Relaxed structures from a DFT study of Si substituting for Al at the (101)[010] symmetric tilt grain boundary in θ-CuAl2

They can include metastable forms and reference structures, such as a clean host or a free molecule. Learned potentials proposed many of the starting structures, and made any amorphous part.

A slab (Al111Cu56Si), relaxed in r2SCAN with the first 28 atoms held:
168
Lattice="9.0021 -3.8423 0 6.0014 7.6847 0 0 0 38.04" pbc="T T F"
Cu 5.957 0.001 16.125
Cu 11.958 0.001 16.125
Cu 8.958 3.843 16.125
Cu 14.96 3.843 16.125
Al 8.061 -1.443 16.526
Al 5.061 2.399 16.526
Al 11.062 2.399 16.526
Al 8.061 6.241 16.526
Cu 6.03 -1.553 18.077
Al 4.078 0.04 18.078
Al 10.079 0.041 18.078
Al 1.004 0.894 18.084
Al 7.005 0.895 18.084
Cu 3.03 2.289 18.077
Cu 9.031 2.29 18.077
Al 7.079 3.883 18.078
Al 13.08 3.883 18.078
Al 4.005 4.737 18.084
Al 10.006 4.737 18.084
Cu 6.03 6.132 18.077
Al 8.042 -1.456 19.645
Al 5.041 2.386 19.645
Al 11.043 2.386 19.645
Al 8.042 6.228 19.645
Cu 5.951 -0.002 20.035
Cu 11.953 -0.001 20.035
Cu 8.952 3.841 20.035
Cu 14.954 3.84 20.035
Al 7.317 -2.094 6.498
Al 4.314 1.747 6.498
Al 10.317 1.749 6.497
Al 7.317 5.592 6.497
Cu 5.97 -0.022 6.762
Cu 11.972 -0.022 6.761
Cu 8.971 3.82 6.761
Cu 14.973 3.82 6.76
Al 3.992 -1.564 7.144
Al 9.994 -1.565 7.143
Al 6.993 2.277 7.144
Al 12.995 2.277 7.144
Al 2.01 -0.075 8.304
Al 8.012 -0.076 8.304
Al 5.011 3.767 8.304
Al 11.013 3.766 8.304
Cu 5.998 -1.617 8.653
Cu 2.997 2.226 8.653
Cu 8.999 2.226 8.653
Cu 5.998 6.068 8.652
Al 8.016 -3.142 9.006
Al 5.015 0.701 9.006
Al 11.017 0.701 9.005
Al 8.015 4.544 9.005
Al 3.955 -1.641 10.179
Al 9.957 -1.641 10.178
Al 6.957 2.202 10.179
Al 12.958 2.201 10.179
Cu 2.98 0.694 10.528
Cu 8.982 0.693 10.528
Cu 5.981 4.536 10.528
Cu 11.982 4.536 10.528
Al 6.945 -0.8 10.855
Al 3.945 3.042 10.854
Al 9.946 3.042 10.855
Al 6.945 6.884 10.854
Al 8.028 -3.154 12.045
Al 5.026 0.688 12.045
Al 11.029 0.688 12.045
Al 8.027 4.531 12.045
Cu 2.983 -0.81 12.395
Cu 8.985 -0.81 12.396
Cu 5.984 3.032 12.396
Cu 11.986 3.032 12.396
Al 2.025 1.539 12.72
Al 8.026 1.539 12.72
Al 5.026 5.382 12.72
Al 11.027 5.382 12.72
Al 6.941 -0.813 13.909
Al 3.939 3.03 13.909
Al 9.941 3.029 13.908
Al 6.94 6.872 13.908
Cu 8.983 -2.308 14.27
Cu 5.982 1.534 14.27
Cu 11.984 1.534 14.27
Cu 8.983 5.376 14.27
Al 3.949 0.021 14.59
Al 9.951 0.021 14.591
Al 6.95 3.864 14.591
Al 12.952 3.864 14.591
Al 2.083 1.532 15.72
Al 8.085 1.532 15.72
Al 5.083 5.374 15.72
Al 11.085 5.375 15.719
Al 2.08 1.532 20.449
Al 5.08 5.374 20.449
Al 8.078 1.534 20.451
Al 11.079 5.376 20.453
Al 3.943 0.029 21.581
Al 9.947 0.026 21.572
Al 6.946 3.871 21.58
Al 12.948 3.869 21.575
Cu 8.984 -2.31 21.89
Cu 5.98 1.533 21.898
Cu 11.982 1.533 21.891
Cu 8.981 5.378 21.895
Al 6.942 -0.814 22.247
Al 3.94 3.031 22.248
Al 9.941 3.032 22.25
Al 6.943 6.873 22.252
Al 2.033 1.533 23.439
Al 8.032 1.534 23.432
Al 5.033 5.373 23.439
Al 11.034 5.374 23.433
Cu 2.986 -0.813 23.784
Cu 8.986 -0.816 23.768
Cu 5.981 3.029 23.781
Cu 11.988 3.023 23.773
Al 8.034 -3.159 24.116
Al 5.03 0.689 24.13
Al 11.038 0.68 24.116
Al 8.031 4.529 24.121
Al 6.953 -0.813 25.308
Al 3.944 3.035 25.325
Al 9.952 3.033 25.305
Al 6.945 6.877 25.314
Cu 8.991 0.689 25.627
Cu 5.989 4.534 25.646
Cu 11.99 4.53 25.631
Cu 2.984 0.693 25.653
Al 3.956 -1.655 25.993
Al 9.951 -1.655 25.985
Al 6.956 2.19 25.987
Al 12.951 2.188 25.996
Al 8.047 -3.147 27.168
Al 5.045 0.696 27.165
Al 11.042 0.684 27.169
Al 8.042 4.542 27.169
Cu 6.015 -1.66 27.503
Cu 3.003 2.19 27.532
Cu 9.007 2.185 27.496
Cu 6 6.038 27.515
Al 8.057 -0.174 27.836
Al 11.051 3.686 27.839
Al 2.036 -0.153 27.859
Al 5.026 3.698 27.855
Al 3.989 -1.651 29.029
Al 6.977 2.199 29.023
Al 9.995 -1.631 29.062
Al 12.988 2.203 29.066
Cu 6.007 -0.118 29.362
Cu 2.984 3.715 29.42
Cu 9.008 3.718 29.371
Cu 6.005 7.572 29.399
Al 7.012 -2.403 29.729
Al 4.001 1.412 29.743
Al 10.002 1.463 29.68
Al 7.008 5.264 29.724
Al 2.04 -0.119 30.848
Al 5.049 3.772 30.825
Al 7.965 -0.026 30.892
Al 11.025 3.792 30.873
Cu 9.085 -2.328 31.281
Cu 6.028 1.477 31.274
Cu 12.011 1.467 31.3
Cu 9.049 5.299 31.273
Si 10.444 -0.367 31.409
Al 4.701 -0.605 31.537
Al 7.684 3.255 31.537
Al 13.67 3.298 31.555

A slab (Al111Cu56Si), relaxed in r2SCAN with the first 28 atoms held:
168
Lattice="9.0021 -3.8423 0 6.0014 7.6847 0 0 0 38.04" pbc="T T F"
Cu 5.957 0.001 16.125
Cu 11.958 0.001 16.125
Cu 8.958 3.843 16.125
Cu 14.96 3.843 16.125
Al 8.061 -1.443 16.526
Al 5.061 2.399 16.526
Al 11.062 2.399 16.526
Al 8.061 6.241 16.526
Cu 6.03 -1.553 18.077
Al 4.078 0.04 18.078
Al 10.079 0.041 18.078
Al 1.004 0.894 18.084
Al 7.005 0.895 18.084
Cu 3.03 2.289 18.077
Cu 9.031 2.29 18.077
Al 7.079 3.883 18.078
Al 13.08 3.883 18.078
Al 4.005 4.737 18.084
Al 10.006 4.737 18.084
Cu 6.03 6.132 18.077
Al 8.042 -1.456 19.645
Al 5.041 2.386 19.645
Al 11.043 2.386 19.645
Al 8.042 6.228 19.645
Cu 5.951 -0.002 20.035
Cu 11.953 -0.001 20.035
Cu 8.952 3.841 20.035
Cu 14.954 3.84 20.035
Al 7.222 -2.187 6.5
Al 4.375 1.764 6.493
Al 10.384 1.852 6.483
Al 7.333 5.615 6.504
Cu 8.992 -3.83 6.776
Cu 11.858 -0.08 6.761
Cu 6.014 -0.033 6.775
Cu 8.971 3.85 6.776
Al 13.008 2.291 7.129
Al 3.998 -1.534 7.154
Al 7.002 2.271 7.168
Si 9.912 -1.655 7.354
Al 2.014 -0.079 8.314
Al 8.068 -0.118 8.284
Al 4.982 3.772 8.293
Al 11.027 3.782 8.319
Cu 2.981 2.225 8.64
Cu 9.009 2.215 8.633
Cu 5.994 6.06 8.646
Cu 6.012 -1.612 8.668
Al 8.007 -3.158 9.032
Al 5.006 0.696 9.005
Al 11.03 0.733 9.006
Al 8.017 4.541 9.011
Al 3.96 -1.645 10.189
Al 9.956 -1.634 10.18
Al 6.96 2.199 10.178
Al 12.963 2.199 10.192
Cu 2.974 0.697 10.53
Cu 8.991 0.696 10.518
Cu 5.976 4.527 10.523
Cu 11.98 4.534 10.544
Al 6.96 -0.798 10.85
Al 3.933 3.046 10.851
Al 9.945 3.043 10.859
Al 6.941 6.883 10.851
Al 5.026 0.687 12.036
Al 11.033 0.694 12.048
Al 8.023 4.529 12.04
Al 8.027 -3.155 12.055
Cu 2.981 -0.813 12.394
Cu 8.991 -0.807 12.394
Cu 5.982 3.029 12.393
Cu 11.988 3.033 12.407
Al 2.031 1.539 12.726
Al 8.029 1.54 12.711
Al 5.026 5.377 12.721
Al 11.027 5.383 12.728
Al 6.943 -0.813 13.907
Al 3.945 3.031 13.913
Al 9.939 3.028 13.911
Al 6.937 6.87 13.907
Cu 8.986 -2.307 14.269
Cu 5.983 1.53 14.264
Cu 11.986 1.534 14.274
Cu 8.98 5.375 14.269
Al 3.949 0.021 14.589
Al 9.951 0.024 14.592
Al 6.949 3.862 14.59
Al 12.952 3.867 14.599
Al 2.084 1.533 15.721
Al 8.084 1.531 15.721
Al 5.085 5.373 15.721
Al 11.083 5.376 15.72
Al 2.078 1.534 20.45
Al 8.08 1.534 20.45
Al 5.079 5.376 20.449
Al 11.081 5.376 20.451
Al 3.946 0.029 21.576
Al 9.948 0.029 21.575
Al 6.947 3.872 21.576
Al 12.949 3.87 21.575
Cu 8.984 -2.308 21.893
Cu 5.983 1.534 21.893
Cu 11.984 1.534 21.893
Cu 8.984 5.376 21.894
Al 6.944 -0.811 22.249
Al 3.944 3.032 22.25
Al 9.945 3.032 22.249
Al 6.944 6.873 22.249
Al 2.036 1.533 23.433
Al 8.037 1.533 23.432
Al 5.037 5.376 23.433
Al 11.038 5.375 23.433
Cu 2.989 -0.813 23.775
Cu 8.991 -0.813 23.775
Cu 5.99 3.029 23.775
Cu 11.992 3.029 23.775
Al 8.039 -3.157 24.121
Al 5.038 0.686 24.121
Al 11.039 0.686 24.12
Al 8.038 4.528 24.121
Al 6.953 -0.807 25.311
Al 3.952 3.035 25.311
Al 9.954 3.035 25.31
Al 6.953 6.877 25.311
Cu 2.991 0.691 25.639
Cu 8.993 0.691 25.638
Cu 5.992 4.533 25.639
Cu 11.993 4.533 25.638
Al 3.956 -1.652 25.986
Al 9.958 -1.652 25.987
Al 6.957 2.19 25.986
Al 12.959 2.19 25.986
Al 8.045 -3.146 27.167
Al 5.045 0.696 27.166
Al 11.047 0.696 27.166
Al 8.046 4.539 27.166
Cu 6.007 -1.655 27.507
Cu 3.007 2.188 27.507
Cu 9.008 2.188 27.506
Cu 6.008 6.03 27.507
Al 2.04 -0.154 27.85
Al 8.041 -0.154 27.849
Al 5.04 3.688 27.849
Al 11.042 3.688 27.849
Al 3.981 -1.653 29.033
Al 9.982 -1.653 29.033
Al 6.981 2.189 29.033
Al 12.983 2.19 29.033
Cu 5.996 -0.124 29.372
Cu 2.996 3.718 29.372
Cu 8.997 3.718 29.371
Cu 5.996 7.561 29.372
Al 6.98 -2.429 29.732
Al 3.979 1.414 29.732
Al 9.981 1.413 29.731
Al 6.98 5.256 29.732
Al 2 -0.08 30.886
Al 8.002 -0.08 30.884
Al 5.001 3.763 30.885
Al 11.002 3.763 30.885
Cu 9.024 -2.377 31.268
Cu 6.024 1.465 31.267
Cu 12.025 1.465 31.268
Cu 9.024 5.307 31.267
Al 4.679 -0.602 31.533
Al 10.682 -0.602 31.533
Al 7.681 3.24 31.532
Al 13.682 3.241 31.533

A slab (Al111Cu56Si), relaxed in r2SCAN with the first 28 atoms held:
168
Lattice="9.0021 -3.8423 0 6.0014 7.6847 0 0 0 38.04" pbc="T T F"
Cu 5.957 0.001 16.125
Cu 11.958 0.001 16.125
Cu 8.958 3.843 16.125
Cu 14.96 3.843 16.125
Al 8.061 -1.443 16.526
Al 5.061 2.399 16.526
Al 11.062 2.399 16.526
Al 8.061 6.241 16.526
Cu 6.03 -1.553 18.077
Al 4.078 0.04 18.078
Al 10.079 0.041 18.078
Al 1.004 0.894 18.084
Al 7.005 0.895 18.084
Cu 3.03 2.289 18.077
Cu 9.031 2.29 18.077
Al 7.079 3.883 18.078
Al 13.08 3.883 18.078
Al 4.005 4.737 18.084
Al 10.006 4.737 18.084
Cu 6.03 6.132 18.077
Al 8.042 -1.456 19.645
Al 5.041 2.386 19.645
Al 11.043 2.386 19.645
Al 8.042 6.228 19.645
Cu 5.951 -0.002 20.035
Cu 11.953 -0.001 20.035
Cu 8.952 3.841 20.035
Cu 14.954 3.84 20.035
Al 7.315 -2.096 6.499
Al 4.315 1.747 6.497
Al 10.315 1.746 6.497
Al 7.317 5.59 6.497
Cu 5.97 -0.024 6.762
Cu 11.972 -0.023 6.761
Cu 8.971 3.819 6.761
Cu 14.972 3.819 6.761
Al 3.992 -1.566 7.144
Al 9.994 -1.566 7.144
Al 6.993 2.276 7.144
Al 12.994 2.276 7.144
Al 2.01 -0.077 8.304
Al 8.012 -0.077 8.304
Al 5.011 3.765 8.303
Al 11.012 3.765 8.304
Cu 5.998 -1.618 8.653
Cu 2.997 2.225 8.652
Cu 8.998 2.224 8.653
Cu 5.998 6.067 8.652
Al 8.016 -3.143 9.007
Al 5.015 0.7 9.006
Al 11.016 0.7 9.005
Al 8.016 4.542 9.005
Al 3.956 -1.641 10.178
Al 9.957 -1.642 10.179
Al 6.956 2.2 10.178
Al 12.957 2.2 10.178
Cu 2.98 0.693 10.528
Cu 8.981 0.692 10.528
Cu 5.98 4.534 10.528
Cu 11.982 4.535 10.528
Al 6.945 -0.801 10.855
Al 3.945 3.041 10.855
Al 9.946 3.041 10.855
Al 6.945 6.883 10.854
Al 8.027 -3.155 12.045
Al 5.026 0.687 12.045
Al 11.028 0.687 12.045
Al 8.027 4.53 12.044
Cu 2.983 -0.811 12.395
Cu 8.984 -0.811 12.396
Cu 5.984 3.031 12.396
Cu 11.985 3.031 12.396
Al 2.024 1.538 12.72
Al 8.025 1.538 12.72
Al 5.025 5.38 12.719
Al 11.026 5.381 12.719
Al 6.94 -0.813 13.909
Al 3.939 3.029 13.908
Al 9.941 3.029 13.909
Al 6.94 6.872 13.908
Cu 8.983 -2.309 14.27
Cu 5.982 1.533 14.27
Cu 11.984 1.534 14.27
Cu 8.982 5.376 14.27
Al 3.949 0.021 14.59
Al 9.951 0.021 14.591
Al 6.95 3.863 14.591
Al 12.951 3.863 14.591
Al 2.083 1.532 15.72
Al 8.084 1.532 15.72
Al 5.084 5.375 15.72
Al 11.084 5.375 15.719
Al 2.081 1.532 20.449
Al 8.077 1.535 20.451
Al 5.081 5.374 20.451
Al 11.08 5.375 20.452
Al 3.945 0.028 21.585
Al 9.946 0.028 21.57
Al 6.948 3.868 21.584
Al 12.947 3.868 21.572
Cu 8.982 -2.309 21.887
Cu 5.981 1.531 21.899
Cu 11.983 1.531 21.893
Cu 8.982 5.375 21.899
Al 3.945 3.03 22.249
Al 9.941 3.029 22.249
Al 6.943 6.873 22.248
Al 6.941 -0.812 22.251
Al 2.036 1.532 23.427
Al 8.035 1.529 23.444
Al 5.036 5.371 23.438
Al 11.034 5.375 23.435
Cu 2.983 -0.815 23.785
Cu 8.988 -0.811 23.764
Cu 5.988 3.025 23.785
Cu 11.986 3.026 23.77
Al 8.03 -3.16 24.11
Al 5.039 0.681 24.136
Al 11.036 0.682 24.118
Al 8.036 4.523 24.129
Al 6.973 -0.814 25.332
Al 3.945 3.036 25.323
Al 9.952 3.029 25.317
Al 6.947 6.881 25.319
Cu 2.989 0.692 25.649
Cu 11.984 4.532 25.633
Cu 8.996 0.677 25.655
Cu 5.991 4.531 25.651
Al 3.961 -1.654 25.993
Al 9.954 -1.66 25.958
Al 6.956 2.183 26.002
Al 12.968 2.198 25.979
Al 8.034 -3.16 27.135
Al 5.035 0.695 27.175
Al 11.062 0.721 27.151
Al 8.051 4.539 27.167
Cu 6.031 -1.653 27.511
Cu 2.972 2.191 27.527
Cu 9.014 2.176 27.52
Cu 6.016 6.039 27.521
Al 8.148 -0.224 27.907
Al 2.036 -0.119 27.869
Al 5.035 3.685 27.86
Al 11.038 3.7 27.853
Al 3.984 -1.63 29.032
Si 9.989 -1.639 29.024
Al 7.001 2.175 29.034
Al 12.984 2.196 29.026
Cu 6.035 -0.123 29.364
Cu 2.964 3.708 29.373
Cu 8.996 3.743 29.371
Cu 6.01 7.619 29.358
Al 6.935 -2.435 29.75
Al 4.016 1.401 29.74
Al 6.992 5.288 29.739
Al 9.974 1.451 29.757
Al 2.031 -0.068 30.918
Al 5.006 3.771 30.861
Al 10.992 3.768 30.919
Al 7.982 -0.051 30.951
Cu 9.032 -2.359 31.229
Cu 6.026 1.479 31.282
Cu 12.033 1.468 31.257
Cu 9.027 5.321 31.281
Al 4.751 -0.643 31.527
Al 10.674 -0.616 31.494
Al 7.695 3.244 31.529
Al 13.687 3.253 31.515

A slab (Al111Cu56Si), relaxed in r2SCAN with the first 28 atoms held:
168
Lattice="9.0021 -3.8423 0 6.0014 7.6847 0 0 0 38.04" pbc="T T F"
Cu 5.957 0.001 16.125
Cu 11.958 0.001 16.125
Cu 8.958 3.843 16.125
Cu 14.96 3.843 16.125
Al 8.061 -1.443 16.526
Al 5.061 2.399 16.526
Al 11.062 2.399 16.526
Al 8.061 6.241 16.526
Cu 6.03 -1.553 18.077
Al 4.078 0.04 18.078
Al 10.079 0.041 18.078
Al 1.004 0.894 18.084
Al 7.005 0.895 18.084
Cu 3.03 2.289 18.077
Cu 9.031 2.29 18.077
Al 7.079 3.883 18.078
Al 13.08 3.883 18.078
Al 4.005 4.737 18.084
Al 10.006 4.737 18.084
Cu 6.03 6.132 18.077
Al 8.042 -1.456 19.645
Al 5.041 2.386 19.645
Al 11.043 2.386 19.645
Al 8.042 6.228 19.645
Cu 5.951 -0.002 20.035
Cu 11.953 -0.001 20.035
Cu 8.952 3.841 20.035
Cu 14.954 3.84 20.035
Al 7.261 -2.108 6.515
Al 4.346 1.784 6.509
Al 10.373 1.804 6.492
Al 7.351 5.654 6.511
Cu 8.973 -3.811 6.793
Cu 5.983 -0.001 6.799
Cu 11.962 -0.012 6.783
Cu 8.971 3.838 6.775
Al 4.003 -1.533 7.164
Al 7.007 2.262 7.168
Al 13.022 2.288 7.156
Al 9.892 -1.466 7.268
Si 7.959 -0.062 8.29
Al 2.009 -0.042 8.322
Al 5.016 3.771 8.325
Al 11.022 3.793 8.31
Cu 8.998 2.197 8.633
Cu 6.027 -1.579 8.674
Cu 2.975 2.25 8.658
Cu 6.018 6.07 8.656
Al 8.024 -3.153 9.034
Al 4.99 0.734 9.027
Al 11.063 0.738 9.032
Al 8.022 4.544 9.011
Al 9.972 -1.656 10.214
Al 3.96 -1.631 10.182
Al 6.944 2.232 10.194
Al 12.981 2.219 10.201
Cu 2.979 0.701 10.543
Cu 8.967 0.676 10.486
Cu 11.977 4.548 10.531
Cu 5.982 4.552 10.543
Al 6.95 -0.781 10.845
Al 9.94 3.04 10.842
Al 3.943 3.054 10.87
Al 6.948 6.891 10.871
Al 8.025 -3.149 12.045
Al 5.029 0.698 12.042
Al 11.017 0.696 12.043
Al 8.032 4.53 12.044
Cu 2.991 -0.811 12.4
Cu 8.979 -0.804 12.386
Cu 5.981 3.042 12.409
Cu 11.978 3.038 12.396
Al 2.026 1.54 12.733
Al 8.02 1.537 12.706
Al 5.024 5.391 12.732
Al 11.031 5.386 12.727
Al 6.943 -0.81 13.91
Al 3.939 3.034 13.913
Al 9.936 3.026 13.903
Al 6.944 6.874 13.912
Cu 8.982 -2.306 14.268
Cu 5.982 1.534 14.271
Cu 11.981 1.539 14.274
Cu 8.985 5.374 14.27
Al 3.947 0.022 14.597
Al 9.95 0.024 14.584
Al 6.951 3.866 14.597
Al 12.952 3.865 14.594
Al 2.081 1.534 15.721
Al 8.086 1.531 15.721
Al 5.082 5.377 15.722
Al 11.085 5.376 15.721
Al 2.079 1.534 20.451
Al 8.081 1.533 20.45
Al 5.079 5.375 20.45
Al 11.081 5.375 20.45
Al 3.945 0.028 21.576
Al 9.948 0.028 21.576
Al 6.947 3.871 21.576
Al 12.948 3.871 21.576
Cu 8.983 -2.309 21.894
Cu 5.983 1.533 21.894
Cu 11.984 1.534 21.894
Cu 8.983 5.376 21.894
Al 6.944 -0.812 22.249
Al 9.944 3.031 22.25
Al 6.944 6.874 22.249
Al 3.943 3.031 22.25
Al 2.035 1.532 23.434
Al 8.037 1.532 23.434
Al 5.037 5.375 23.433
Al 11.037 5.375 23.434
Cu 2.988 -0.814 23.776
Cu 8.99 -0.814 23.776
Cu 5.989 3.028 23.775
Cu 11.991 3.028 23.776
Al 8.038 -3.157 24.122
Al 5.037 0.685 24.122
Al 11.038 0.685 24.122
Al 8.038 4.528 24.121
Al 6.953 -0.808 25.312
Al 3.952 3.034 25.312
Al 9.953 3.034 25.312
Al 6.952 6.877 25.312
Cu 2.991 0.69 25.64
Cu 8.992 0.69 25.64
Cu 5.992 4.532 25.639
Cu 11.993 4.532 25.64
Al 3.956 -1.653 25.987
Al 9.957 -1.653 25.987
Al 6.956 2.189 25.987
Al 12.958 2.19 25.987
Al 8.045 -3.147 27.168
Al 5.044 0.696 27.168
Al 11.046 0.695 27.168
Al 8.045 4.537 27.168
Cu 6.007 -1.656 27.508
Cu 3.006 2.187 27.508
Cu 9.008 2.187 27.508
Cu 6.007 6.029 27.508
Al 2.038 -0.155 27.851
Al 8.04 -0.155 27.851
Al 5.039 3.687 27.851
Al 11.041 3.687 27.851
Al 3.98 -1.654 29.035
Al 9.981 -1.654 29.035
Al 6.981 2.188 29.035
Al 12.982 2.188 29.035
Cu 5.995 -0.125 29.374
Cu 2.994 3.718 29.373
Cu 8.996 3.717 29.373
Cu 5.995 7.56 29.374
Al 6.979 -2.43 29.733
Al 3.978 1.413 29.733
Al 9.979 1.413 29.733
Al 6.979 5.255 29.733
Al 1.999 -0.08 30.887
Al 8.001 -0.081 30.886
Al 5 3.762 30.887
Al 11.001 3.762 30.887
Cu 9.023 -2.378 31.27
Cu 6.023 1.464 31.27
Cu 12.024 1.464 31.269
Cu 9.023 5.306 31.27
Al 4.677 -0.601 31.535
Al 10.68 -0.603 31.534
Al 7.679 3.24 31.535
Al 13.681 3.239 31.534

A slab (Al111Cu56Si), relaxed in r2SCAN with the first 28 atoms held:
168
Lattice="9.0021 -3.8423 0 6.0014 7.6847 0 0 0 38.04" pbc="T T F"
Cu 5.957 0.001 16.125
Cu 11.958 0.001 16.125
Cu 8.958 3.843 16.125
Cu 14.96 3.843 16.125
Al 8.061 -1.443 16.526
Al 5.061 2.399 16.526
Al 11.062 2.399 16.526
Al 8.061 6.241 16.526
Cu 6.03 -1.553 18.077
Al 4.078 0.04 18.078
Al 10.079 0.041 18.078
Al 1.004 0.894 18.084
Al 7.005 0.895 18.084
Cu 3.03 2.289 18.077
Cu 9.031 2.29 18.077
Al 7.079 3.883 18.078
Al 13.08 3.883 18.078
Al 4.005 4.737 18.084
Al 10.006 4.737 18.084
Cu 6.03 6.132 18.077
Al 8.042 -1.456 19.645
Al 5.041 2.386 19.645
Al 11.043 2.386 19.645
Al 8.042 6.228 19.645
Cu 5.951 -0.002 20.035
Cu 11.953 -0.001 20.035
Cu 8.952 3.841 20.035
Cu 14.954 3.84 20.035
Al 7.317 -2.096 6.496
Al 4.316 1.746 6.496
Al 10.317 1.746 6.496
Al 7.316 5.587 6.496
Cu 5.971 -0.025 6.76
Cu 11.973 -0.025 6.76
Cu 8.972 3.817 6.76
Cu 14.973 3.817 6.76
Al 3.993 -1.567 7.143
Al 9.995 -1.567 7.143
Al 6.994 2.275 7.142
Al 12.995 2.275 7.144
Al 2.011 -0.078 8.303
Al 8.013 -0.078 8.303
Al 5.012 3.764 8.303
Al 11.013 3.764 8.303
Cu 5.999 -1.619 8.652
Cu 2.998 2.223 8.652
Cu 8.999 2.223 8.652
Cu 5.999 6.065 8.652
Al 8.016 -3.144 9.005
Al 5.015 0.699 9.005
Al 11.017 0.699 9.005
Al 8.017 4.541 9.005
Al 3.956 -1.643 10.178
Al 9.958 -1.643 10.178
Al 6.957 2.199 10.178
Al 12.958 2.199 10.178
Cu 2.98 0.691 10.527
Cu 8.982 0.691 10.527
Cu 5.981 4.533 10.527
Cu 11.982 4.534 10.527
Al 6.946 -0.802 10.854
Al 3.945 3.04 10.854
Al 9.946 3.04 10.854
Al 6.946 6.882 10.854
Al 8.028 -3.156 12.044
Al 5.027 0.686 12.044
Al 11.029 0.686 12.044
Al 8.027 4.529 12.044
Cu 2.983 -0.812 12.395
Cu 8.985 -0.812 12.395
Cu 5.984 3.03 12.395
Cu 11.986 3.031 12.395
Al 2.024 1.538 12.719
Al 8.026 1.537 12.719
Al 5.026 5.38 12.719
Al 11.027 5.38 12.719
Al 6.94 -0.814 13.908
Al 3.939 3.029 13.908
Al 9.941 3.029 13.908
Al 6.94 6.871 13.908
Cu 8.983 -2.309 14.27
Cu 5.982 1.533 14.27
Cu 11.984 1.533 14.27
Cu 8.983 5.375 14.27
Al 3.949 0.02 14.59
Al 9.951 0.02 14.59
Al 6.95 3.863 14.591
Al 12.951 3.863 14.591
Al 2.083 1.532 15.719
Al 8.085 1.532 15.72
Al 5.084 5.374 15.72
Al 11.085 5.374 15.72
Al 11.081 5.376 20.45
Al 2.075 1.534 20.451
Al 8.078 1.532 20.45
Al 5.077 5.377 20.45
Al 3.942 0.026 21.572
Al 9.944 0.029 21.58
Al 6.946 3.87 21.574
Al 12.947 3.869 21.577
Cu 8.98 -2.308 21.898
Cu 5.98 1.532 21.893
Cu 11.979 1.535 21.894
Cu 8.983 5.372 21.894
Al 3.938 3.032 22.245
Al 6.944 6.873 22.246
Al 6.941 -0.811 22.251
Al 9.936 3.025 22.255
Al 2.035 1.528 23.426
Al 8.026 1.529 23.446
Al 5.027 5.382 23.43
Al 11.039 5.377 23.434
Cu 2.992 -0.821 23.774
Cu 8.982 -0.811 23.783
Cu 5.978 3.035 23.766
Cu 11.977 3.032 23.778
Al 8.031 -3.159 24.124
Al 5.036 0.686 24.12
Al 11.028 0.687 24.126
Al 8.033 4.525 24.123
Al 6.958 -0.797 25.336
Al 3.944 3.033 25.307
Al 9.942 3.032 25.324
Al 6.951 6.874 25.302
Cu 2.989 0.687 25.632
Cu 5.981 4.537 25.631
Cu 11.986 4.542 25.645
Cu 8.975 0.672 25.671
Al 9.964 -1.676 25.956
Al 3.961 -1.647 25.995
Al 6.935 2.208 25.973
Al 12.963 2.198 25.976
Al 8.046 -3.168 27.141
Al 5.016 0.723 27.152
Al 11.067 0.717 27.152
Al 8.041 4.533 27.157
Cu 6.046 -1.63 27.508
Cu 2.965 2.202 27.505
Cu 8.996 2.163 27.519
Cu 6.01 6.024 27.504
Al 2.017 -0.123 27.847
Al 5.03 3.684 27.846
Si 8.022 -0.12 27.862
Al 11.04 3.696 27.854
Al 3.984 -1.635 29.013
Al 9.856 -1.552 28.952
Al 6.984 2.183 29.012
Al 12.982 2.189 29.034
Cu 6.022 -0.108 29.346
Cu 2.97 3.726 29.364
Cu 8.993 3.733 29.356
Cu 5.979 7.589 29.353
Al 6.939 -2.443 29.749
Al 3.99 1.43 29.717
Al 6.975 5.274 29.723
Al 9.984 1.439 29.758
Al 2.006 -0.054 30.851
Al 7.98 -0.064 30.942
Al 4.995 3.781 30.873
Al 10.984 3.767 30.904
Cu 9.009 -2.36 31.224
Cu 9.021 5.331 31.246
Cu 6.025 1.481 31.258
Cu 12.019 1.467 31.276
Al 4.704 -0.6 31.514
Al 10.672 -0.615 31.501
Al 7.693 3.244 31.514
Al 13.676 3.241 31.529
